Relaxed structures: Fm-3m Ag(111) on P63/mmc Zr3Al3C5(0001)

4 cells of Ag(111) on 3 of Zr3Al3C5(0001), with [1-10] along [1-100]; the film is strained by +0.3% and +0.3% in the plane and +0.0% along its normal. The learned potential PET-MAD placed the film on the substrate, for up to three pairs of terminations. DFT then relaxed up to 6 Å on each side of the interface, with the rest of the substrate held and the rest of the film rigid, and the same atoms of each slab alone.

The interface (Ag20Al9C15Zr9), relaxed in r2SCAN+rVV10:
53
Lattice="0 5.7924 0 -5.0164 -2.8962 0 0 0 38.4" pbc="T T F"
Al -3.348 -0.002 7.277
Al -0.003 -0.002 7.277
Al -1.675 2.894 7.277
C -1.675 0.963 7.478
C -3.348 3.859 7.478
C -0.003 3.859 7.478
Al -3.343 -1.93 9.444
Al -5.015 0.966 9.444
Al -1.671 0.966 9.444
C -5.015 -2.895 10.325
C -3.343 0.001 10.325
C -1.671 2.897 10.325
Zr -1.672 -0.965 11.749
Zr -3.344 1.931 11.749
Zr 0 1.931 11.749
C -3.344 -1.931 13.002
C -1.672 0.965 13.002
C 0 3.862 13.002
Zr -3.343 0.001 14.4
Zr -5.014 2.895 14.4
Zr -1.672 2.895 14.4
C -5.016 -0.966 15.77
C -3.343 1.93 15.769
C -1.671 4.827 15.77
Zr -3.345 -1.926 17.068
Zr -1.67 0.964 17.068
Zr -0.004 3.861 17.068
C -3.34 -0.005 18.547
C -5.014 2.895 18.547
C -1.666 2.894 18.546
Al -3.341 1.93 19.332
Al -5.013 -0.966 19.372
Al -1.671 4.824 19.374
Ag -0.802 0.451 21.642
Ag -0.868 3.353 21.648
Ag -3.343 -0.945 21.651
Ag -3.34 1.915 21.864
Ag -0.003 1.916 24.045
Ag -2.496 0.456 24.111
Ag -2.515 3.378 24.115
Ag -0.018 4.797 24.109
Ag -4.19 0.455 26.43
Ag -1.682 1.903 26.43
Ag -4.19 3.351 26.43
Ag -1.682 4.799 26.43
Ag -3.353 -0.997 28.776
Ag -0.845 0.451 28.776
Ag -3.353 1.899 28.776
Ag -0.845 3.348 28.776
Ag -2.518 0.455 31.13
Ag -0.009 1.903 31.13
Ag -2.518 3.351 31.13
Ag -0.009 4.799 31.13

The strained slab of Fm-3m Ag(111) alone (Ag20), relaxed in r2SCAN+rVV10:
20
Lattice="0 5.7924 0 -5.0164 -2.8962 0 0 0 22.4" pbc="T T F"
Ag -3.349 -0.968 6.503
Ag -0.842 0.484 6.503
Ag -3.353 1.928 6.502
Ag -0.844 3.375 6.503
Ag -2.513 0.477 8.857
Ag -0.004 1.927 8.857
Ag -2.515 3.372 8.855
Ag -0.007 4.822 8.859
Ag -4.187 0.474 11.197
Ag -1.679 1.923 11.197
Ag -4.187 3.371 11.197
Ag -1.679 4.819 11.197
Ag -3.35 -0.978 13.543
Ag -0.842 0.471 13.543
Ag -3.35 1.919 13.543
Ag -0.842 3.367 13.543
Ag -2.515 0.474 15.898
Ag -0.006 1.922 15.898
Ag -2.515 3.37 15.898
Ag -0.006 4.818 15.898

The interface (Ag20Al9C15Zr9), relaxed in r2SCAN+rVV10:
53
Lattice="0 5.7924 0 -5.0164 -2.8962 0 0 0 38.4" pbc="T T F"
Al -5.016 -0.964 7.413
Al -1.671 -0.964 7.413
Al -3.344 1.932 7.413
C -3.343 -0.001 7.85
C -5.015 2.896 7.85
C -1.671 2.896 7.85
Zr -3.346 -1.931 9.632
Zr -1.674 0.966 9.632
Zr -0.002 3.862 9.632
C -3.345 1.929 10.841
C -0.001 1.929 10.841
C -1.673 4.826 10.841
Zr -3.344 0 12.24
Zr 0 0 12.24
Zr -1.672 2.896 12.24
C -3.344 -1.931 13.624
C -1.672 0.965 13.624
C 0 3.862 13.624
Zr -5.014 -0.967 14.888
Zr -3.343 1.93 14.885
Zr -1.671 4.827 14.885
C -3.343 -0.004 16.404
C -5.012 2.898 16.405
C -1.666 2.894 16.426
Al -5.004 0.975 17.167
Al -1.674 0.951 17.167
Al -3.339 3.86 17.169
Al -5.01 -2.888 19.211
Al -3.348 -0.007 19.213
C -5.006 0.97 19.172
C -1.67 0.955 19.172
Al -1.651 2.885 19.176
C -3.331 3.855 19.186
Ag -4.812 -1.071 21.61
Ag -2.181 0.488 21.584
Ag -4.847 1.666 21.59
Ag -2.461 3.368 21.65
Ag -3.957 0.366 23.922
Ag -1.478 1.87 23.928
Ag -4.035 3.245 23.943
Ag -1.49 4.738 23.923
Ag -3.177 -1.1 26.272
Ag -0.668 0.348 26.272
Ag -3.177 1.796 26.272
Ag -0.668 3.244 26.272
Ag -4.848 -1.104 28.618
Ag -2.34 0.344 28.618
Ag -4.848 1.792 28.618
Ag -2.34 3.24 28.618
Ag -4.013 0.347 30.972
Ag -1.504 1.795 30.972
Ag -4.013 3.244 30.972
Ag -1.504 4.692 30.972
